Relaxed structures from a DFT study of gaseous AlCl3(thf); name: trichloro(tetrahydrofuran)aluminium

They can include metastable forms and fragments. An ion may have rearranged or come apart. Learned potentials proposed many of the starting structures.

The neutral form of AlCl3(thf) (1 Al, 4 C, 3 Cl, 8 H and 1 O atoms, singlet), relaxed in ωB97X-D3(BJ):
17
pbc="F F F"
Al -0.968 -1.602 1.5
Cl -2.152 -2.21 -0.148
Cl 0.484 -2.998 2.109
Cl -2.009 -0.563 3.007
C 0.288 1.613 -0.727
C 0.739 0.355 -1.475
C 1.02 -0.622 -0.345
O 0.065 -0.242 0.704
C -0.571 1.043 0.389
H -0.28 2.312 -1.357
H 1.155 2.151 -0.311
H -0.075 -0.029 -2.109
H 1.625 0.517 -2.104
H 2.025 -0.512 0.087
H 0.842 -1.674 -0.6
H -1.601 0.834 0.063
H -0.588 1.628 1.317

The cation of AlCl3(thf) (1 Al, 4 C, 3 Cl, 8 H and 1 O atoms, charge +1, doublet), relaxed in ωB97X-D3(BJ):
17
pbc="F F F"
Al -1.048 -1.446 1.591
Cl -1.495 -3.318 0.575
Cl 0.474 -2.836 2.281
Cl -2.374 -0.472 2.804
C 0.496 1.676 -0.592
C 0.802 0.493 -1.515
C 0.761 -0.696 -0.575
O -0.279 -0.312 0.421
C -0.604 1.145 0.307
H 0.161 2.569 -1.138
H 1.381 1.951 0.002
H 0.034 0.394 -2.297
H 1.781 0.577 -2.006
H 1.695 -0.84 -0.013
H 0.438 -1.641 -1.03
H -1.605 1.204 -0.141
H -0.618 1.551 1.326

The anion of AlCl3(thf) (1 Al, 4 C, 3 Cl, 8 H and 1 O atoms, charge -1, doublet), relaxed in ωB97X-D3(BJ):
17
pbc="F F F"
Al -2.952 -1.728 0.858
Cl -3.552 -0.167 -0.558
Cl -1.737 -3.176 -0.248
Cl -1.629 -0.775 2.323
C 0.092 1.318 -0.294
C 0.297 0.013 -1.095
C 1.351 -0.734 -0.274
O 2.147 0.292 0.324
C 1.209 1.272 0.768
H -0.902 1.346 0.175
H 0.188 2.203 -0.942
H -0.63 -0.566 -1.203
H 0.686 0.23 -2.103
H 2.018 -1.374 -0.872
H 0.869 -1.349 0.507
H 0.794 0.971 1.747
H 1.752 2.223 0.888

The neutral form of AlCl2(thf) (1 Al, 4 C, 2 Cl, 8 H and 1 O atoms, doublet), relaxed in ωB97X-D3(BJ):
16
pbc="F F F"
Al 0.886 0.57 -2.421
Cl 2.499 1.385 -1.245
Cl 1.37 -1.323 -3.288
C -1.075 0.375 1.219
C 0.174 -0.501 1.341
C 0.312 -1.079 -0.058
O -0.211 -0.025 -0.939
C -0.899 1.002 -0.156
H -1.988 -0.24 1.248
H -1.15 1.139 2.006
H 1.055 0.114 1.581
H 0.079 -1.289 2.101
H -0.31 -1.97 -0.225
H 1.345 -1.289 -0.362
H -1.834 1.239 -0.679
H -0.251 1.892 -0.125

The cation of AlCl2(thf) (1 Al, 4 C, 2 Cl, 8 H and 1 O atoms, charge +1, singlet), relaxed in ωB97X-D3(BJ):
16
pbc="F F F"
Al 0.937 0.272 -2.375
Cl 0.968 2.213 -2.983
Cl 1.475 -1.504 -3.208
C -0.94 0.487 1.26
C -0.121 -0.795 1.435
C 0.169 -1.224 0.011
O 0.284 0.082 -0.722
C -0.227 1.207 0.133
H -1.979 0.257 0.977
H -0.963 1.105 2.168
H 0.816 -0.595 1.978
H -0.668 -1.579 1.977
H -0.66 -1.768 -0.463
H 1.114 -1.759 -0.14
H -0.863 1.83 -0.508
H 0.657 1.771 0.459

The anion of AlCl2(thf) (1 Al, 4 C, 2 Cl, 8 H and 1 O atoms, charge -1, singlet), relaxed in ωB97X-D3(BJ):
16
pbc="F F F"
Al -2.205 3.41 -1.404
Cl -2.352 1.141 -1.205
Cl -0.116 3.632 -0.531
C 0.412 0.14 1.036
C 1.059 -0.016 -0.36
C 0.523 -1.367 -0.852
O 0.193 -2.105 0.325
C -0.412 -1.147 1.194
H -0.219 1.039 1.083
H 1.18 0.214 1.822
H 2.158 -0.034 -0.286
H 0.771 0.809 -1.027
H -0.384 -1.219 -1.467
H 1.253 -1.96 -1.425
H -1.459 -0.971 0.885
H -0.402 -1.566 2.212
